Relaxed surfaces of HfMoO5 (Pnma)

Miller indices refer to the conventional cell with roughly a = 7.6 Å, b = 7.1 Å, c = 8.2 Å. A slab's termination, or an adsorbate's site, needn't be the most stable one. Unless it was free, the lattice is the bulk crystal's, which may come from another functional.

A (111) slab (12 Hf, 12 Mo and 60 O atoms), relaxed in r2SCAN:
84
Lattice="10.5771 0 0 4.8932 9.4307 0 0 0 29.1421" pbc="T T F"
O 9.411 6.876 7.208
O 4.625 6.894 7.51
O 3.776 1.106 8.643
O 13.562 8.953 8.735
O 5.02 3.773 8.949
Hf 9.031 6.473 8.879
Mo 3.811 7.309 8.912
O 7.163 5.59 9.198
O 13.185 6.066 9.315
O 1.893 3.046 9.648
O 10.384 5.253 9.563
O 7.641 2.762 9.718
Mo 6.406 4.119 9.848
Mo 2.936 1.616 10.007
Hf 8.313 0.92 10.106
O 9.472 8.049 10.214
O 4.975 7.447 10.271
Hf 12.047 4.827 10.544
O 1.899 0.26 10.559
O 6.817 0.178 11.143
O 9.758 0.715 11.238
O 4.073 2.009 11.347
O 5.883 4.323 11.535
Mo 10.594 8.244 11.554
O 11.514 6.773 11.689
Hf 5.517 8.709 11.838
O 2.93 4.625 11.888
O 10.75 3.919 12.022
Hf 4.33 3.55 12.767
O 6.908 7.786 12.794
O 14.539 7.781 13.005
O 9.688 8.535 13.016
O 8.803 5.697 13.196
O 0.847 0.802 13.4
Mo 9.726 4.209 13.414
O 5.718 2.413 13.688
O 8.603 2.853 13.652
O 7.599 0.02 14.076
O 2.863 2.704 14.12
O 4.755 5.02 14.285
Hf 8.291 7.511 14.276
Mo 13.569 8.089 14.45
Mo 1.901 1.342 14.692
Hf 7.179 1.92 14.866
O 10.715 4.411 14.857
O 12.607 6.726 15.022
O 7.871 9.41 15.066
O 6.867 6.577 15.49
O 9.753 7.018 15.455
Mo 5.745 5.221 15.728
O 14.623 8.629 15.742
O 6.668 3.734 15.946
O 5.782 0.896 16.126
O 0.931 1.649 16.137
O 8.562 1.644 16.348
Hf 11.141 5.881 16.375
O 4.72 5.511 17.12
Hf 9.954 0.722 17.304
O 12.54 4.806 17.254
O 3.957 2.658 17.453
Mo 4.876 1.187 17.588
O 9.587 5.107 17.607
O 11.397 7.421 17.795
O 5.712 8.716 17.904
O 8.654 9.253 17.999
Hf 3.424 4.603 18.598
O 13.571 9.171 18.584
O 5.999 1.381 18.928
O 10.495 1.983 18.871
Hf 7.157 8.51 19.036
Mo 12.534 7.815 19.135
Mo 9.064 5.312 19.294
O 7.83 6.669 19.424
O 13.577 6.385 19.495
O 5.086 4.178 19.58
O 2.285 3.365 19.828
O 8.307 3.84 19.944
Mo 11.66 2.122 20.23
O 10.45 5.657 20.193
Hf 6.44 2.958 20.263
O 1.908 0.478 20.407
O 11.694 8.325 20.499
O 10.846 2.537 21.632
O 6.059 2.555 21.934

A (001) slab (8 Hf, 8 Mo and 40 O atoms), relaxed in r2SCAN with the first 24 atoms held:
56
Lattice="7.1942 0 0 0 7.7537 0 0 0 30.6151" pbc="T T F"
Mo 5.396 0.936 12.574
O 1.799 2.747 12.965
Hf 1.799 4.707 13.171
O 3.926 4.741 13.162
O 6.865 4.741 13.162
Hf 1.799 0.83 13.535
O 3.926 0.864 13.544
O 6.865 0.864 13.544
O 1.799 6.624 13.741
Mo 5.396 4.813 14.132
O 5.396 6.321 15.062
O 5.396 3.496 15.297
O 1.799 4.257 15.318
O 1.799 1.433 15.554
Mo 1.799 2.941 16.483
O 5.396 1.13 16.874
O 0.329 6.889 17.071
O 3.268 6.889 17.071
Hf 5.396 6.923 17.08
Hf 5.396 3.046 17.444
O 0.329 3.013 17.454
O 3.268 3.013 17.454
O 5.396 5.006 17.65
Mo 1.799 6.818 18.041
O 1.799 2.72 7.51
O 1.799 5.271 8.59
O 5.396 1.298 8.857
Mo 1.799 3.548 8.978
O 5.396 5.09 9.14
Hf 5.396 7.08 9.375
O 0.256 7.232 9.358
O 3.341 7.232 9.358
Hf 5.396 3.095 9.653
O 0.252 3.126 9.839
O 3.346 3.126 9.839
Mo 1.799 6.812 10.145
O 1.799 5.356 11.21
O 5.396 7.325 11.414
O 1.799 0.258 11.457
O 5.396 2.452 11.671
O 1.799 5.302 18.944
O 1.799 0.429 19.201
O 5.396 7.495 19.158
O 5.396 2.398 19.405
Mo 5.396 0.942 20.47
O 3.849 4.628 20.776
O 6.943 4.628 20.776
Hf 1.799 4.659 20.962
Hf 1.799 0.674 21.24
O 3.853 0.521 21.257
O 6.938 0.521 21.257
O 1.799 2.664 21.475
Mo 5.396 4.206 21.637
O 1.799 6.456 21.758
O 5.396 2.483 22.025
O 5.396 5.034 23.106

A (122) slab (20 Hf, 20 Mo and 100 O atoms), relaxed in r2SCAN with the first 80 atoms held:
140
Lattice="10.6245 0 0 -4.8713 16.3862 0 0 0 31.7642" pbc="T T F"
O 1.52 10.496 12.052
Mo -2.083 8.394 12.321
O -1.399 10.025 12.43
O 3.511 2.46 12.51
Hf 0.354 14.785 12.509
Mo 7.395 4.384 12.576
O 6.832 8.463 12.746
O 3.913 9.068 12.757
O -0.065 12.846 12.763
O 8.823 0.427 13.204
Hf 5.667 12.688 13.225
O -3.646 16.321 13.261
O -1.226 7.403 13.493
Hf 0.087 11.036 13.529
O 1.802 6.911 13.55
O 5.818 10.878 13.991
O 1.84 14.656 13.998
O -1.079 15.261 14.008
Mo 3.229 2.954 14.178
O 7.114 4.878 14.244
Hf 5.399 8.939 14.245
O -3.472 13.699 14.324
Mo -2.788 15.33 14.433
O 4.087 4.454 14.5
O 0.506 9.347 14.513
O 1.52 3.159 14.557
O 5.247 7.039 14.746
O 4.233 13.228 14.702
Mo 8.541 1.056 14.826
O 1.667 11.932 14.759
O 9.226 2.687 14.935
Hf 0.354 7.447 15.014
O -1.361 11.508 15.015
Mo 2.524 13.433 15.081
O 6.832 1.126 15.251
O 3.913 1.73 15.262
O -0.065 5.508 15.268
Hf 5.667 5.35 15.73
O 3.951 9.475 15.709
O 6.979 8.983 15.766
O 9.399 0.065 15.998
Hf 0.087 3.698 16.034
O -3.07 15.959 16.055
O 5.818 3.54 16.496
O 1.84 7.319 16.503
O -1.079 7.923 16.513
Hf 5.399 1.601 16.75
Mo -1.642 12.002 16.683
O 2.243 13.926 16.749
O 7.152 6.361 16.829
Mo 7.836 7.992 16.938
O 0.506 2.009 17.018
O -0.785 13.503 17.005
O -3.351 12.207 17.062
O 4.233 5.89 17.207
O 1.667 4.594 17.264
Mo 3.67 10.104 17.331
O 0.376 16.087 17.251
O 4.354 11.735 17.44
Hf 0.354 0.109 17.519
O 9.264 4.17 17.52
Mo 2.524 6.095 17.586
O 1.961 10.174 17.756
O -0.958 10.778 17.767
O 5.688 14.556 17.773
O 3.951 2.137 18.214
Hf 0.795 14.398 18.235
O 6.979 1.645 18.271
O 4.527 9.113 18.503
Hf 5.84 12.747 18.539
O 7.555 8.622 18.56
O 9.545 0.585 19.018
O 0.947 12.588 19.001
O -3.032 16.367 19.008
Mo 8.982 4.664 19.189
O 2.243 6.589 19.254
Hf 0.527 10.649 19.255
O 2.281 15.41 19.334
Mo 7.836 0.654 19.443
O -0.638 14.938 19.712
O 8.368 1.006 7.576
O -1.868 15.049 8.279
O 5.397 6.121 8.505
Mo 8.296 1.489 9.177
O 9.349 2.988 9.452
O 6.61 1.796 9.624
O 3.639 0.967 9.84
Mo -2.001 15.719 9.812
O 3.466 9.902 10.084
O 8.923 0.176 10.238
Hf 5.087 5.677 10.181
O 4.693 3.761 10.292
O -3.73 15.89 10.268
O -1.934 7.728 10.767
Hf 5.001 1.956 10.976
Hf -0.105 3.518 10.994
O 0.979 7.805 11.037
O -1.106 14.717 11.004
O 3.547 6.672 11.138
O 1.235 4.958 11.3
O 6.785 5.574 11.447
O 0.345 1.851 11.649
Mo 3.258 10.355 11.69
Hf 5.465 16.247 11.701
O 5.626 0.189 11.826
Mo 1.893 6.617 11.795
O 4.187 11.892 12.021
O 5.484 14.351 12.134
O 6.519 2.901 12.318
O 9.151 4.119 12.265
O -0.766 6.148 19.446
O 7.227 4.929 19.5
O 6.023 11.084 19.63
O -3.305 13.542 19.744
O 0.128 8.859 19.938
Mo 3.861 2.431 19.969
O 5.408 7.197 20.116
Hf 6.041 9.188 20.063
Mo -2.376 15.079 20.074
O -1.032 3.474 20.318
O 4.518 4.09 20.464
O 2.206 2.377 20.627
O 4.774 1.244 20.727
Hf 5.858 5.53 20.771
Hf 0.752 7.092 20.788
O 1.987 10.717 20.76
O 7.687 1.321 20.997
O 1.06 5.287 21.472
O 7.455 8.872 21.526
O 4.612 9.545 21.496
Hf 0.666 3.371 21.584
O -2.584 15.533 21.68
O 2.115 8.082 21.924
Mo 2.883 9.715 21.952
O -0.856 7.253 22.14
O 7.029 6.06 22.312
Mo 8.082 7.559 22.587
O 0.356 2.927 23.259
O 2.749 10.385 23.486
O 8.009 8.042 24.188
